Relaxed point defects in Rb3PbF7 (Cm)

Each is one defect in a periodic cell, named by the atoms that it adds and removes. Nearby atoms may have rearranged, and its site needn't be the most stable one. Unless it was free, the lattice is the bulk crystal's, which may come from another functional.

Ba in place of one Rb atom (BaF35Pb5Rb14, charge +1), relaxed in r2SCAN:
55
Lattice="-0.5556 0 -10.8917 4.3369 -8.6851 -5.4614 -8.9516 -4.3425 5.477" pbc="T T T"
Ba 1.403 -6.34 -13.313
F -0.828 -5.958 -11.953
F 1.416 -4.542 -11.238
Rb -0.598 -8.777 -10.969
F -3.29 -8.679 -10.923
Pb 3.951 -8.702 -10.379
Pb -0.551 -4.46 -10.377
F -2.618 -4.434 -9.906
F 1.917 -8.7 -9.845
F -0.637 -2.433 -9.695
F -0.659 -6.384 -9.463
F -5.416 -10.689 -9.384
F 0.487 -4.358 -8.482
F -4.545 -8.661 -8.221
Rb 1.757 -6.712 -7.881
Rb -2.98 -6.383 -7.871
Rb -2.907 -2.421 -7.888
Rb -2.961 -10.931 -7.788
F -5.564 -11.778 -6.586
F -0.732 -1.331 -6.568
F -0.691 -9.978 -6.462
F -0.75 -7.296 -6.434
F -5.305 -5.633 -6.426
F -5.316 -2.972 -6.449
F 1.672 -8.628 -5.628
Rb -0.255 -4.352 -5.629
F -2.953 -4.296 -5.538
Rb -4.839 -8.519 -5.393
Pb -0.281 -8.641 -4.855
Pb -4.927 -4.283 -4.796
F -6.984 -4.264 -4.285
F -4.902 -11.01 -4.249
F -2.282 -8.575 -4.192
F -0.28 -2.018 -4.165
F -0.353 -10.591 -3.986
F -0.164 -6.63 -4.023
F -4.993 -6.258 -3.962
F -4.993 -2.305 -3.977
F 0.834 -8.635 -2.904
F -4.008 -4.282 -2.799
Rb -2.696 -10.759 -2.424
Rb -7.309 -6.303 -2.406
Rb -2.562 -1.996 -2.388
Rb -2.705 -6.616 -2.269
F -0.378 -3.331 -1.236
F -5.218 -7.521 -1.082
F -5.002 -10.128 -0.942
F -7.353 -4.253 -0.118
Rb -4.589 -12.979 0.004
Rb -4.641 -4.213 -0.049
Pb -4.728 -8.69 0.612
F -6.767 -8.714 1.268
F -4.712 -6.655 1.288
F -8.689 -4.311 2.668
Rb -6.981 -6.507 3.051

Ba in place of one Rb atom (BaF35Pb5Rb14, charge -1), relaxed in r2SCAN:
55
Lattice="-0.5556 0 -10.8917 4.3369 -8.6851 -5.4614 -8.9516 -4.3425 5.477" pbc="T T T"
F 0.376 -8.597 -13.525
Ba 1.459 -6.297 -13.366
F -0.783 -5.984 -11.89
F 1.399 -4.551 -11.178
F -3.143 -8.679 -10.867
Rb -0.491 -8.749 -10.884
Pb -0.573 -4.459 -10.363
Pb 3.998 -8.719 -10.337
F -2.646 -4.415 -9.93
F 1.987 -8.701 -9.686
F -0.632 -2.401 -9.737
F -5.389 -10.85 -9.392
F -0.717 -6.35 -9.387
F 0.455 -4.31 -8.46
F -5.014 -8.637 -7.937
Rb -3.122 -6.463 -7.896
Rb -2.909 -2.383 -7.933
Rb -3.087 -10.753 -7.817
Rb 1.676 -6.667 -7.785
F -5.56 -11.801 -6.511
F -0.748 -10.06 -6.531
F -0.804 -7.163 -6.491
F -0.76 -1.388 -6.485
F -5.426 -5.57 -6.371
F -5.307 -2.862 -6.363
F -3.031 -4.32 -5.758
F 1.804 -8.625 -5.728
Rb -0.376 -4.376 -5.603
Rb -4.948 -8.518 -5.169
Pb -0.286 -8.632 -4.849
Pb -4.903 -4.231 -4.777
F 2.008 -4.429 -4.33
F -2.451 -8.593 -4.197
F -6.957 -4.181 -4.198
F -4.954 -11.057 -4.129
F -0.338 -2.013 -4.061
F -0.298 -10.747 -3.949
F -0.182 -6.492 -3.894
F -5.045 -6.161 -3.884
F -4.97 -2.308 -3.851
F -3.649 -4.289 -2.992
Rb -2.591 -10.672 -2.409
Rb -7.369 -6.261 -2.39
Rb -2.618 -6.686 -2.238
Rb -2.565 -1.948 -2.248
F -5.209 -7.467 -1.271
F -0.365 -3.353 -1.25
F -4.959 -10.242 -1.088
F -7.376 -4.243 -0.281
Rb -4.651 -4.172 -0.207
Rb -4.469 -12.954 -0.145
Pb -4.755 -8.688 0.529
F -4.687 -6.501 1.22
F -8.247 -4.354 2.522
Rb -6.864 -6.687 2.994

Ba in place of one Rb atom (BaF35Pb5Rb14, atomic moments summing to 0.9 μB), relaxed in r2SCAN:
55
Lattice="-0.5556 0 -10.8917 4.3369 -8.6851 -5.4614 -8.9516 -4.3425 5.477" pbc="T T T"
Ba 1.481 -6.283 -13.377
F 3.32 -7.508 -12.004
F -0.757 -6.043 -11.917
F 1.405 -4.563 -11.197
F -3.154 -8.705 -11.005
Rb -0.5 -8.767 -10.927
Pb -0.57 -4.504 -10.384
F -2.642 -4.446 -9.937
F -0.641 -2.449 -9.764
F 1.971 -8.723 -9.729
F -5.388 -10.877 -9.373
F -0.734 -6.386 -9.396
F 0.473 -4.351 -8.495
F -4.956 -8.666 -7.909
Rb 1.715 -6.697 -7.857
Rb -3.136 -6.466 -7.875
Rb -2.889 -2.414 -7.948
Rb -3.097 -10.802 -7.796
F -0.708 -9.97 -6.464
F -0.742 -1.402 -6.531
F -0.763 -7.308 -6.435
F -5.453 -5.492 -6.407
F -5.243 -2.807 -6.38
F -3.012 -4.334 -5.748
F 1.684 -8.639 -5.628
Rb -0.344 -4.371 -5.637
Rb -4.919 -8.521 -5.168
Pb -0.357 -0.064 -4.898
Pb -0.275 -8.646 -4.85
Pb -4.897 -4.205 -4.792
F 2.001 -4.434 -4.305
F -4.87 -11.064 -4.218
F -2.286 -8.613 -4.204
F -6.951 -4.179 -4.228
F -0.324 -2.053 -4.12
F -0.323 -10.616 -4.014
F -0.215 -6.65 -4.008
F -5.001 -6.159 -3.94
F -4.992 -2.293 -3.841
F -3.674 -4.27 -2.986
F 0.862 -8.627 -2.928
Rb -2.644 -10.74 -2.373
Rb -7.345 -6.285 -2.437
Rb -2.518 -1.96 -2.285
Rb -2.651 -6.669 -2.236
F -5.18 -7.413 -1.25
F -0.4 -3.429 -1.273
F -5.016 -10.24 -1.078
F -7.37 -4.269 -0.227
Rb -4.647 -4.23 -0.205
Pb -4.741 -8.679 0.532
F -4.701 -6.498 1.272
F -8.479 -4.374 2.607
Rb -6.902 -6.657 2.998
Rb -8.859 -4.299 5.379
